Relaxed structures from a DFT study of Al on Ga's site next to interstitial F in InGaZnO4 (P2/m)

They can include metastable forms and reference structures, such as a clean host or a free molecule. Learned potentials proposed many of the starting structures, and made any amorphous part.

A periodic cell (AlFGa23In24O96Zn24, net moment 1 μB), relaxed in HSE06:
169
Lattice="-9.4983 3.2922 -8.6329 -2.0037 -9.8765 8.6329 -7.7547 6.5843 8.6329" pbc="T T T"
F -9.665 1.867 -7.294
O -8.585 3.327 -5.357
O -11.466 4.979 -5.407
In -10.514 0.003 -4.39
In -10.499 3.279 -4.353
In -7.626 1.642 -4.346
O -6.658 0.002 -3.311
O -12.391 3.284 -3.334
O -9.562 -1.636 -3.195
O -9.56 1.642 -3.236
Zn -12.443 0.025 -1.358
Ga -9.556 -1.635 -1.254
Zn -6.693 0 -1.321
Ga -9.552 1.647 -1.276
Zn -12.439 3.292 -1.341
Zn -6.707 3.293 -1.344
Ga -9.544 4.923 -1.268
Zn -12.414 6.565 -1.314
Ga -3.846 1.662 -1.228
Ga -15.25 8.213 -1.189
O -10.46 3.285 -1.066
O -10.465 -3.287 -1.024
O -10.467 0.012 -1.05
O -4.708 -0.009 -1.001
O -7.717 1.646 -0.952
O -7.714 -1.646 -0.931
O -13.469 1.658 -0.936
O -13.461 4.932 -0.933
O -1.466 0.252 0.819
O -9.496 -4.89 0.938
O -3.73 -1.669 0.937
O -9.542 -1.631 0.925
O -9.537 1.653 0.928
O -3.891 1.747 0.922
O -15.292 4.93 0.936
O -9.541 4.919 0.931
O -15.087 8.161 0.886
O -6.761 -3.274 1.032
O -12.572 -3.213 1.022
O -12.54 0.036 1.049
O -6.783 0.008 1.038
O -12.533 3.301 1.043
O -6.819 3.295 1.043
O -12.475 6.551 1.033
Ga -7.647 -4.923 1.237
Al -1.915 -1.736 1.172
Ga -7.694 -1.639 1.227
Ga -13.459 1.672 1.242
Zn -10.288 -6.612 1.31
Zn -10.566 -3.272 1.315
Zn -4.774 -3.3 1.309
Ga -13.474 -1.57 1.256
Zn -10.558 0.016 1.314
Zn -4.774 -0.012 1.301
Ga -7.704 1.642 1.258
Zn -10.561 3.283 1.34
Ga -13.45 4.94 1.25
Zn -16.37 6.598 1.279
O -1.988 -1.622 3.091
O -7.68 -4.943 3.179
O -13.469 -1.637 3.196
O -7.696 -1.647 3.17
O -13.461 1.666 3.184
O -7.703 1.655 3.203
O -13.445 4.946 3.199
O -7.71 4.93 3.215
O -13.411 8.219 3.212
O -10.622 -3.286 3.295
O -4.847 -3.305 3.298
O -10.604 0.01 3.303
O -4.851 0.027 3.292
O -16.371 3.288 3.322
O -10.602 3.295 3.329
O -16.355 6.573 3.284
O -4.867 3.312 3.35
O -10.594 6.574 3.35
In -6.75 -6.583 4.337
In -9.624 -4.93 4.296
In -3.883 -4.943 4.341
In -6.746 -3.286 4.295
In -9.626 -1.645 4.285
In -3.869 -1.639 4.255
In -12.507 0.009 4.295
In -6.751 0.001 4.299
In -9.633 1.642 4.342
In -15.381 1.654 4.314
In -12.506 3.298 4.325
In -15.389 4.941 4.311
In -12.497 -3.274 4.356
In -15.388 -1.637 4.371
In -3.901 1.652 4.363
In -6.765 3.294 4.361
In -9.626 4.925 4.351
In -12.498 6.573 4.352
O -8.666 -6.59 5.298
O -14.399 -3.298 5.326
O -8.651 -3.293 5.294
O -2.889 -3.27 5.289
O -14.396 0.025 5.306
O -8.644 -0.022 5.299
O -14.408 3.304 5.324
O -2.911 -6.594 5.364
O -11.554 -4.956 5.417
O -5.807 -4.924 5.436
O -11.543 -1.638 5.427
O -5.795 -1.639 5.418
O -11.581 1.645 5.424
O -8.661 3.281 5.359
O -5.823 -8.237 5.465
O -17.308 1.638 5.47
O -5.816 1.642 5.465
O -11.542 4.936 5.487
Zn -2.953 -6.561 7.345
Zn -8.697 -3.306 7.284
Zn -14.425 0.003 7.295
Zn -8.698 -0.046 7.288
Zn -14.431 3.299 7.311
Zn -8.67 6.568 7.327
Ga -5.816 -4.918 7.381
Ga -11.546 -1.662 7.375
Ga -5.807 -1.64 7.365
Ga -11.567 1.614 7.372
Ga -5.812 1.641 7.42
Ga -17.293 1.652 7.406
Zn -8.715 3.22 7.365
Ga -11.529 4.925 7.438
O -6.737 -6.554 7.548
O -3.996 -8.232 7.647
O -12.44 -3.31 7.556
O -6.725 -3.275 7.576
O -15.394 -1.652 7.603
O -12.461 -0.032 7.567
O -6.725 -0.008 7.593
O -9.741 1.563 7.623
O -12.451 3.276 7.598
O -6.724 3.288 7.633
O -9.715 -4.941 7.688
O -3.975 -4.9 7.687
O -9.714 -1.681 7.701
O -18.194 -0.001 7.683
O -15.445 1.646 7.711
O -9.676 4.909 7.787
O -5.811 -4.916 9.557
O -11.544 -1.675 9.574
O -5.8 -1.643 9.568
O -11.582 1.591 9.553
O -8.798 -3.317 9.7
O -8.806 -0.058 9.69
O -14.509 -0.003 9.675
O -8.957 3.13 9.654
Ga -9.718 -4.947 9.899
Ga -15.325 -1.676 9.918
Ga -9.71 -1.686 9.903
Ga -9.765 1.535 9.916
Ga -4.112 -8 10.003
Zn -6.886 -6.508 10.002
Zn -12.527 -3.323 9.997
Zn -6.824 -3.272 9.973
Zn -12.556 -0.038 9.988
Zn -6.825 0 9.962
O -9.716 -1.665 11.857
O -9.734 1.591 11.859
O -6.865 -3.295 11.963
O -12.601 -0.021 11.976
In -8.758 -3.302 12.968
In -11.634 -1.657 12.999
In -8.764 -0.013 12.987
O -10.647 -3.308 13.993
O -7.826 -4.933 14.116

A periodic cell (AlFGa23In24O96Zn24, charge -1), relaxed in HSE06:
169
Lattice="-9.4983 3.2922 -8.6329 -2.0037 -9.8765 8.6329 -7.7547 6.5843 8.6329" pbc="T T T"
F -9.581 1.645 -6.885
O -11.476 4.976 -5.446
O -8.575 3.359 -5.337
In -10.507 0.005 -4.386
In -7.636 1.643 -4.381
In -10.509 3.289 -4.398
O -6.651 0.014 -3.31
O -12.392 3.297 -3.333
O -9.565 -1.641 -3.188
O -9.558 1.647 -3.245
Zn -12.439 0.025 -1.35
Zn -6.711 3.291 -1.351
Ga -9.553 -1.634 -1.252
Zn -6.678 0.006 -1.325
Ga -9.548 1.65 -1.292
Zn -12.433 3.295 -1.349
Ga -9.549 4.927 -1.279
Zn -12.419 6.565 -1.333
Ga -3.837 1.677 -1.245
Ga -15.26 8.225 -1.18
O -10.456 3.285 -1.06
O -10.466 -3.278 -1.033
O -10.462 0.017 -1.049
O -4.698 -0.002 -1.016
O -7.708 -1.639 -0.937
O -7.718 1.646 -0.944
O -13.466 1.661 -0.934
O -13.455 4.931 -0.93
O -15.131 8.219 0.839
O -9.528 -4.916 0.923
O -9.537 -1.631 0.923
O -3.678 -1.643 0.938
O -1.227 0.142 0.941
O -9.536 1.652 0.939
O -3.851 1.709 0.913
O -15.282 4.913 0.934
O -9.539 4.924 0.938
O -6.764 -3.281 1.03
O -12.559 -3.241 1.032
O -12.54 0.022 1.05
O -6.776 0.006 1.04
O -12.527 3.295 1.047
O -12.497 6.565 1.039
O -6.811 3.295 1.052
Ga -7.681 -4.933 1.232
Ga -13.468 -1.607 1.246
Ga -7.689 -1.641 1.227
Al -1.827 -1.647 1.232
Ga -13.455 1.662 1.244
Zn -10.579 -6.576 1.263
Zn -10.569 -3.28 1.306
Zn -4.749 -3.273 1.301
Zn -10.556 0.015 1.317
Zn -4.758 -0.017 1.3
Ga -7.701 1.642 1.257
Zn -10.553 3.285 1.348
Ga -13.442 4.937 1.251
Zn -16.335 6.569 1.273
O -7.687 -4.937 3.175
O -13.472 -1.631 3.19
O -7.697 -1.648 3.171
O -2.038 -1.647 3.152
O -13.462 1.664 3.185
O -7.703 1.653 3.204
O -13.437 4.937 3.201
O -7.712 4.936 3.228
O -13.432 8.219 3.189
O -10.611 -3.277 3.292
O -4.853 -3.301 3.291
O -10.603 0.013 3.307
O -4.859 0.014 3.292
O -16.362 3.28 3.322
O -10.594 3.299 3.338
O -4.874 3.311 3.337
O -16.328 6.51 3.311
O -10.594 6.575 3.349
In -6.761 -6.584 4.317
In -9.628 -4.928 4.305
In -3.882 -4.938 4.319
In -12.508 -3.287 4.307
In -6.748 -3.29 4.291
In -9.629 -1.646 4.289
In -3.878 -1.643 4.284
In -12.51 0.005 4.295
In -6.749 0.001 4.296
In -15.383 1.649 4.319
In -3.885 1.651 4.317
In -12.5 3.299 4.328
In -15.377 4.929 4.341
In -12.502 6.576 4.343
In -15.393 -1.641 4.363
In -9.631 1.645 4.351
In -6.763 3.293 4.363
In -9.626 4.935 4.383
O -8.663 -6.596 5.296
O -2.9 -6.571 5.328
O -14.4 -3.298 5.311
O -8.649 -3.293 5.299
O -2.894 -3.289 5.303
O -14.399 0.021 5.306
O -8.641 -0.027 5.298
O -14.4 3.294 5.336
O -5.843 -8.23 5.442
O -11.568 -4.943 5.416
O -5.809 -4.928 5.433
O -11.553 -1.648 5.421
O -5.8 -1.646 5.425
O -11.59 1.643 5.425
O -8.656 3.275 5.366
O -17.305 1.649 5.469
O -5.804 1.636 5.453
O -11.546 4.935 5.489
Zn -2.952 -6.535 7.312
Zn -8.7 -3.311 7.291
Zn -8.697 -0.052 7.288
Zn -14.432 0.006 7.296
Zn -14.424 3.299 7.329
Ga -5.819 -4.922 7.38
Ga -11.553 -1.665 7.367
Ga -5.807 -1.645 7.373
Ga -11.572 1.617 7.375
Ga -5.803 1.638 7.402
Ga -17.304 1.652 7.416
Zn -8.721 3.23 7.39
Zn -8.724 6.643 7.397
Ga -11.5 4.937 7.457
O -4.013 -8.136 7.614
O -6.749 -6.55 7.563
O -12.449 -3.31 7.572
O -6.727 -3.279 7.577
O -15.392 -1.654 7.596
O -18.214 0.008 7.633
O -12.466 -0.033 7.564
O -6.721 -0.01 7.589
O -9.748 1.547 7.597
O -12.441 3.288 7.613
O -6.712 3.276 7.622
O -9.721 -4.945 7.681
O -3.98 -4.89 7.696
O -9.72 -1.684 7.694
O -15.451 1.65 7.709
O -9.654 4.934 7.752
O -11.585 1.593 9.549
O -5.811 -4.922 9.559
O -11.546 -1.672 9.573
O -5.799 -1.651 9.567
O -8.974 3.145 9.575
O -8.8 -3.318 9.692
O -8.807 -0.054 9.684
O -14.517 0.002 9.669
Ga -4.023 -8.141 9.878
Ga -9.717 -4.95 9.915
Ga -15.373 -1.656 9.89
Ga -9.713 -1.685 9.907
Ga -9.761 1.555 9.895
Zn -6.852 -6.545 9.984
Zn -12.541 -3.317 9.994
Zn -6.824 -3.285 9.981
Zn -12.565 -0.035 9.979
Zn -6.824 -0.006 9.965
O -9.722 1.608 11.836
O -9.713 -1.666 11.854
O -6.876 -3.295 11.968
O -12.606 -0.019 11.966
In -8.766 -3.297 13
In -11.639 -1.651 13.007
In -8.759 -0.006 12.97
O -10.66 -3.287 14.01
O -7.821 -4.938 14.115

A periodic cell (AlFGa23In24O96Zn24, net moment 1 μB), relaxed in DD-r2SCAN (24.7% exact exchange):
169
Lattice="-9.4467 3.2725 -8.5453 -1.9887 -9.8174 8.5453 -7.7065 6.545 8.5453" pbc="T T T"
O -11.402 4.955 -5.364
O -8.542 3.309 -5.307
In -10.454 0.002 -4.341
In -7.585 1.633 -4.302
In -10.442 3.264 -4.308
O -6.62 0.005 -3.274
O -12.321 3.268 -3.298
O -9.509 -1.625 -3.161
O -9.506 1.634 -3.198
Zn -12.368 0.027 -1.333
Zn -6.648 0.001 -1.299
Ga -9.498 1.637 -1.257
Zn -12.366 3.277 -1.319
Zn -6.666 3.273 -1.321
Zn -12.343 6.528 -1.295
Ga -9.503 -1.625 -1.235
Ga -3.819 1.656 -1.213
Ga -9.492 4.895 -1.249
Ga -15.168 8.167 -1.173
O -10.401 3.266 -1.052
O -10.407 -3.266 -1.014
O -10.407 0.012 -1.036
O -4.675 -0.006 -0.991
O -7.671 -1.634 -0.924
O -7.672 1.635 -0.941
O -13.392 1.652 -0.927
O -13.388 4.906 -0.925
O -9.443 -4.861 0.93
O -3.708 -1.665 0.929
O -9.484 -1.62 0.916
O -1.489 0.213 0.882
O -9.48 1.644 0.916
O -3.878 1.736 0.918
O -15.203 4.904 0.928
O -9.485 4.889 0.918
O -14.993 8.112 0.876
O -6.724 -3.254 1.018
O -12.493 -3.187 1.014
O -12.466 0.041 1.033
O -6.741 0.008 1.025
O -12.461 3.286 1.026
O -6.78 3.276 1.026
O -12.403 6.515 1.014
Ga -7.604 -4.892 1.219
Al -1.901 -1.734 1.169
Ga -13.392 -1.556 1.237
Ga -7.647 -1.628 1.209
Ga -7.657 1.632 1.237
Ga -13.379 1.667 1.221
Ga -13.371 4.914 1.229
Zn -10.231 -6.578 1.292
Zn -10.505 -3.25 1.294
Zn -4.751 -3.282 1.29
Zn -10.497 0.017 1.292
Zn -4.747 -0.015 1.282
Zn -10.502 3.263 1.316
Zn -16.277 6.561 1.259
F -17.305 8.384 1.32
O -7.636 -4.912 3.145
O -7.65 -1.635 3.136
O -1.97 -1.618 3.067
O -13.382 1.66 3.147
O -13.392 -1.623 3.16
O -7.658 1.648 3.166
O -13.365 4.92 3.162
O -7.665 4.902 3.176
O -16.259 6.535 3.248
O -13.33 8.173 3.177
O -10.558 -3.264 3.259
O -4.819 -3.284 3.263
O -10.541 0.012 3.265
O -4.821 0.026 3.257
O -16.277 3.27 3.283
O -10.54 3.276 3.29
O -4.839 3.298 3.314
O -10.534 6.536 3.306
In -9.569 -1.633 4.243
In -3.846 -1.629 4.218
In -12.434 0.012 4.25
In -6.71 -6.541 4.296
In -9.568 -4.899 4.254
In -3.86 -4.912 4.297
In -12.424 -3.253 4.305
In -6.706 -3.264 4.253
In -15.298 -1.624 4.331
In -6.71 0.004 4.255
In -15.291 1.647 4.268
In -9.576 1.634 4.3
In -3.875 1.645 4.312
In -12.432 3.281 4.28
In -6.726 3.277 4.317
In -15.298 4.914 4.265
In -9.57 4.899 4.302
In -12.423 6.536 4.309
O -8.616 -6.549 5.248
O -8.599 -3.271 5.245
O -2.871 -3.251 5.242
O -8.592 -0.02 5.25
O -2.894 -6.555 5.308
O -14.313 -3.277 5.274
O -14.311 0.03 5.255
O -14.324 3.287 5.271
O -8.612 3.266 5.309
O -5.781 -8.186 5.411
O -11.487 -4.924 5.365
O -5.772 -4.892 5.384
O -11.476 -1.626 5.373
O -5.76 -1.628 5.368
O -17.21 1.627 5.416
O -11.515 1.637 5.37
O -5.781 1.635 5.41
O -11.471 4.908 5.432
Zn -8.641 -3.286 7.219
Zn -14.34 0.008 7.228
Zn -8.644 -0.044 7.224
Zn -14.344 3.281 7.242
Zn -8.623 6.546 7.249
Zn -2.936 -6.524 7.272
Ga -5.781 -4.887 7.313
Ga -11.481 -1.65 7.304
Ga -5.773 -1.627 7.298
Ga -17.196 1.645 7.336
Ga -11.502 1.607 7.301
Ga -5.779 1.635 7.347
Zn -8.664 3.207 7.301
Ga -11.458 4.899 7.367
O -6.694 -6.513 7.473
O -12.366 -3.289 7.484
O -6.683 -3.254 7.505
O -15.307 -1.639 7.515
O -12.388 -0.03 7.494
O -6.683 -0.004 7.519
O -9.686 1.555 7.541
O -12.376 3.261 7.52
O -3.971 -8.176 7.612
O -9.657 -4.911 7.608
O -3.95 -4.869 7.61
O -9.658 -1.671 7.622
O -18.099 0.003 7.615
O -15.359 1.641 7.631
O -6.685 3.272 7.557
O -9.614 4.898 7.708
O -5.771 -4.887 9.459
O -11.474 -1.662 9.476
O -5.762 -1.63 9.47
O -11.514 1.583 9.453
O -8.906 3.106 9.548
O -8.742 -3.298 9.594
O -8.751 -0.057 9.582
O -14.425 0.001 9.568
Ga -9.657 -4.917 9.788
Ga -15.228 -1.663 9.811
Ga -9.648 -1.676 9.788
Ga -9.707 1.521 9.808
Ga -4.091 -7.938 9.874
Zn -6.847 -6.464 9.894
Zn -12.453 -3.302 9.88
Zn -6.781 -3.251 9.861
Zn -12.485 -0.036 9.873
Zn -6.784 0.004 9.851
O -9.654 -1.652 11.725
O -9.674 1.581 11.734
O -6.82 -3.274 11.835
O -12.528 -0.015 11.846
In -8.703 -3.279 12.829
In -11.563 -1.643 12.852
In -8.709 -0.012 12.854
O -10.584 -3.28 13.847
O -7.782 -4.897 13.975

A periodic cell (AlFGa23In24O96Zn24, charge -1), relaxed in DD-r2SCAN (24.7% exact exchange):
169
Lattice="-9.4467 3.2725 -8.5453 -1.9887 -9.8174 8.5453 -7.7065 6.545 8.5453" pbc="T T T"
F -9.524 1.635 -6.816
O -11.41 4.947 -5.394
O -8.525 3.34 -5.286
In -10.448 3.269 -4.355
In -10.446 0.003 -4.346
In -7.592 1.632 -4.343
O -6.612 0.014 -3.276
O -12.319 3.277 -3.294
O -9.511 -1.632 -3.156
O -9.502 1.636 -3.211
Zn -12.363 0.023 -1.328
Zn -6.635 0.004 -1.306
Ga -9.492 1.637 -1.274
Zn -12.357 3.275 -1.325
Zn -6.669 3.268 -1.329
Ga -9.495 4.895 -1.257
Zn -12.344 6.525 -1.311
Ga -9.497 -1.627 -1.235
Ga -3.815 1.665 -1.228
Ga -15.174 8.176 -1.168
O -10.403 -3.26 -1.022
O -10.398 0.014 -1.035
O -4.668 -0.004 -1.007
O -10.393 3.262 -1.044
O -7.663 -1.631 -0.93
O -13.387 1.65 -0.926
O -7.672 1.632 -0.934
O -13.378 4.901 -0.923
O -15.041 8.17 0.834
O -9.469 -4.889 0.914
O -9.477 -1.625 0.914
O -3.653 -1.634 0.927
O -1.215 0.143 0.931
O -9.476 1.639 0.927
O -3.826 1.696 0.904
O -15.191 4.886 0.922
O -9.481 4.893 0.925
O -6.722 -3.263 1.016
O -12.483 -3.221 1.017
O -12.464 0.022 1.034
O -6.732 0.003 1.025
O -12.453 3.276 1.03
O -6.769 3.272 1.034
O -12.423 6.525 1.021
Zn -10.52 -6.539 1.246
Ga -7.634 -4.903 1.214
Ga -13.385 -1.598 1.226
Ga -7.64 -1.633 1.208
Al -1.812 -1.638 1.217
Ga -7.651 1.629 1.235
Ga -13.372 1.652 1.223
Ga -13.361 4.908 1.23
Zn -10.507 -3.264 1.286
Zn -4.721 -3.253 1.281
Zn -10.494 0.011 1.293
Zn -4.729 -0.02 1.281
Zn -10.491 3.262 1.322
Zn -16.242 6.532 1.253
O -7.639 -4.907 3.141
O -7.648 -1.64 3.136
O -2.023 -1.638 3.12
O -13.379 1.653 3.148
O -13.39 -1.622 3.154
O -7.655 1.642 3.166
O -13.356 4.907 3.163
O -7.664 4.905 3.187
O -13.349 8.17 3.151
O -10.546 -3.259 3.256
O -4.822 -3.281 3.256
O -10.538 0.011 3.269
O -4.827 0.013 3.257
O -16.263 3.26 3.283
O -10.529 3.278 3.297
O -4.841 3.29 3.298
O -16.229 6.469 3.272
O -10.529 6.535 3.308
In -6.706 -3.271 4.249
In -9.57 -1.637 4.246
In -3.852 -1.634 4.245
In -6.718 -6.546 4.272
In -9.568 -4.899 4.265
In -3.856 -4.909 4.274
In -12.432 -3.268 4.264
In -15.299 -1.632 4.317
In -12.433 0.004 4.251
In -6.707 0 4.253
In -15.29 1.638 4.273
In -9.572 1.633 4.305
In -3.859 1.64 4.273
In -12.423 3.279 4.281
In -6.72 3.273 4.315
In -15.284 4.898 4.296
In -9.565 4.905 4.334
In -12.426 6.536 4.295
O -8.609 -6.559 5.246
O -8.587 -0.027 5.248
O -2.879 -6.533 5.276
O -14.313 -3.279 5.262
O -8.594 -3.273 5.251
O -2.872 -3.271 5.253
O -14.312 0.02 5.254
O -14.312 3.272 5.283
O -8.602 3.254 5.311
O -5.805 -8.181 5.388
O -11.499 -4.915 5.365
O -5.772 -4.9 5.38
O -11.482 -1.638 5.369
O -5.763 -1.637 5.375
O -17.201 1.637 5.412
O -11.519 1.633 5.371
O -5.767 1.626 5.399
O -11.475 4.905 5.431
Zn -2.926 -6.496 7.245
Zn -8.642 -3.294 7.228
Zn -8.639 -0.053 7.223
Zn -14.344 0.007 7.229
Ga -5.781 -4.894 7.311
Ga -11.484 -1.655 7.3
Ga -5.77 -1.635 7.307
Ga -17.201 1.641 7.343
Ga -11.504 1.608 7.305
Ga -5.768 1.629 7.332
Zn -8.665 3.208 7.316
Zn -14.333 3.279 7.26
Zn -8.668 6.605 7.323
Ga -11.428 4.907 7.381
O -3.987 -8.086 7.537
O -6.705 -6.512 7.489
O -12.372 -3.291 7.499
O -6.682 -3.261 7.506
O -15.302 -1.644 7.52
O -12.39 -0.032 7.49
O -6.677 -0.009 7.515
O -9.689 1.536 7.522
O -12.363 3.27 7.535
O -6.67 3.258 7.544
O -9.661 -4.918 7.604
O -3.952 -4.862 7.617
O -9.66 -1.676 7.617
O -18.105 0.007 7.554
O -15.359 1.641 7.627
O -9.592 4.904 7.666
O -5.769 -4.895 9.461
O -11.473 -1.661 9.473
O -5.758 -1.641 9.468
O -11.513 1.585 9.45
O -8.915 3.125 9.477
O -8.743 -3.3 9.586
O -8.749 -0.055 9.578
O -14.428 0.004 9.565
Ga -3.993 -8.09 9.77
Ga -9.653 -4.923 9.802
Ga -9.649 -1.676 9.795
Ga -15.276 -1.646 9.778
Ga -9.699 1.543 9.784
Zn -6.808 -6.507 9.872
Zn -12.465 -3.298 9.881
Zn -6.78 -3.266 9.868
Zn -12.489 -0.035 9.867
Zn -6.781 -0.005 9.854
O -9.65 -1.657 11.726
O -9.66 1.596 11.71
O -6.828 -3.277 11.839
O -12.527 -0.019 11.839
In -8.701 -0.008 12.835
In -8.708 -3.278 12.864
In -11.565 -1.641 12.873
O -10.59 -3.267 13.867
O -7.769 -4.909 13.971

A periodic cell (AlFGa23In24O96Zn24, net moment 1 μB), relaxed in r2SCAN:
169
Lattice="-9.5138 3.2959 -8.5977 -2.0024 -9.8877 8.5977 -7.7605 6.5918 8.5977" pbc="T T T"
F -9.625 1.67 -7.03
O -8.605 3.348 -5.352
O -11.485 4.974 -5.435
In -10.522 0.01 -4.351
In -7.643 1.648 -4.364
In -10.521 3.292 -4.356
O -6.669 0.016 -3.295
O -12.41 3.298 -3.314
O -9.576 -1.636 -3.176
O -9.567 1.652 -3.225
Zn -12.455 0.035 -1.335
Zn -6.694 0.013 -1.314
Ga -9.563 1.657 -1.266
Zn -12.447 3.301 -1.33
Zn -6.724 3.301 -1.342
Ga -9.563 4.932 -1.26
Zn -12.428 6.569 -1.315
Ga -9.567 -1.627 -1.237
Ga -3.858 1.686 -1.232
Ga -15.278 8.233 -1.178
O -10.477 3.293 -1.053
O -10.485 -3.275 -1.023
O -10.483 0.022 -1.043
O -4.714 0.003 -1.006
O -7.716 -1.634 -0.932
O -13.483 1.669 -0.927
O -7.724 1.655 -0.937
O -13.472 4.939 -0.921
O -9.537 -4.91 0.916
O -9.552 -1.626 0.913
O -3.702 -1.641 0.923
O -1.266 0.173 0.861
O -9.551 1.658 0.926
O -3.864 1.72 0.899
O -15.299 4.92 0.934
O -9.555 4.926 0.937
O -15.132 8.225 0.857
O -6.77 -3.277 1.012
O -12.571 -3.232 1.003
O -12.547 0.029 1.037
O -6.784 0.015 1.031
O -12.532 3.301 1.039
O -12.495 6.569 1.029
O -6.817 3.301 1.051
Ga -7.68 -4.93 1.215
Al -1.87 -1.655 1.194
Ga -13.484 -1.593 1.23
Ga -7.699 -1.636 1.212
Ga -7.712 1.649 1.246
Ga -13.468 1.668 1.23
Ga -13.449 4.942 1.237
Zn -10.522 -6.591 1.25
Zn -10.581 -3.273 1.288
Zn -4.771 -3.278 1.284
Zn -10.572 0.019 1.303
Zn -4.781 -0.007 1.284
Zn -10.567 3.288 1.338
Zn -16.324 6.588 1.259
O -2.019 -1.641 3.097
O -7.697 -4.939 3.152
O -13.487 -1.637 3.17
O -7.707 -1.644 3.152
O -13.477 1.668 3.169
O -7.721 1.664 3.196
O -13.451 4.948 3.184
O -7.731 4.943 3.224
O -13.437 8.232 3.171
O -10.629 -3.283 3.262
O -4.858 -3.298 3.264
O -10.614 0.015 3.285
O -4.864 0.023 3.267
O -16.385 3.286 3.299
O -10.599 3.303 3.326
O -4.878 3.317 3.316
O -16.364 6.541 3.263
O -10.593 6.586 3.338
In -6.768 -6.583 4.298
In -9.641 -4.933 4.271
In -3.89 -4.935 4.303
In -12.518 -3.287 4.297
In -6.758 -3.287 4.275
In -15.406 -1.642 4.342
In -9.64 -1.648 4.27
In -3.881 -1.639 4.255
In -12.523 0.004 4.277
In -6.759 0.003 4.282
In -9.646 1.642 4.343
In -15.399 1.652 4.303
In -3.892 1.655 4.306
In -12.517 3.302 4.311
In -6.771 3.298 4.343
In -15.399 4.941 4.309
In -12.516 6.588 4.324
In -9.639 4.94 4.367
O -8.682 -6.597 5.275
O -2.902 -6.57 5.323
O -14.414 -3.305 5.299
O -8.663 -3.297 5.283
O -2.896 -3.279 5.283
O -14.415 0.02 5.297
O -8.651 -0.026 5.294
O -14.42 3.303 5.322
O -5.85 -8.234 5.428
O -11.574 -4.952 5.395
O -5.816 -4.928 5.414
O -11.562 -1.648 5.406
O -5.803 -1.641 5.408
O -11.602 1.646 5.414
O -5.815 1.646 5.444
O -8.668 3.286 5.388
O -17.331 1.645 5.457
O -11.555 4.945 5.477
Zn -2.946 -6.525 7.298
Zn -8.708 -3.318 7.265
Ga -11.566 -1.669 7.349
Zn -8.7 -0.066 7.273
Zn -14.445 0.007 7.277
Zn -14.443 3.308 7.304
Ga -5.829 -4.919 7.358
Ga -5.814 -1.645 7.354
Ga -11.593 1.616 7.356
Ga -5.81 1.637 7.386
Ga -17.324 1.662 7.393
Zn -8.729 3.218 7.373
Ga -11.533 4.946 7.425
Zn -8.735 6.663 7.379
O -6.765 -6.55 7.535
O -12.463 -3.315 7.546
O -12.483 -0.036 7.546
O -4.013 -8.138 7.569
O -6.743 -3.277 7.556
O -15.407 -1.659 7.577
O -18.248 0.005 7.641
O -6.734 -0.007 7.576
O -9.755 1.54 7.576
O -12.459 3.292 7.589
O -6.731 3.285 7.626
O -9.729 -4.949 7.663
O -3.983 -4.885 7.661
O -9.727 -1.692 7.676
O -15.466 1.653 7.677
O -9.655 4.94 7.744
O -5.816 -4.925 9.515
O -11.56 -1.675 9.536
O -5.803 -1.653 9.527
O -11.602 1.598 9.506
O -8.998 3.13 9.491
O -8.809 -0.065 9.643
O -14.522 0.009 9.616
O -8.802 -3.327 9.661
Ga -4.044 -8.103 9.849
Ga -15.358 -1.659 9.838
Zn -6.867 -6.539 9.932
Ga -9.726 -4.956 9.864
Zn -12.546 -3.324 9.95
Zn -6.83 -3.285 9.928
Ga -9.722 -1.698 9.859
Zn -12.577 -0.038 9.928
Zn -6.828 -0.009 9.914
Ga -9.782 1.524 9.855
O -9.731 -1.671 11.813
O -9.726 1.619 11.779
O -6.878 -3.299 11.911
O -12.613 -0.013 11.908
In -8.77 -3.3 12.942
In -8.764 -0.005 12.92
In -11.651 -1.643 12.964
O -10.669 -3.293 14.003
O -7.831 -4.942 14.069
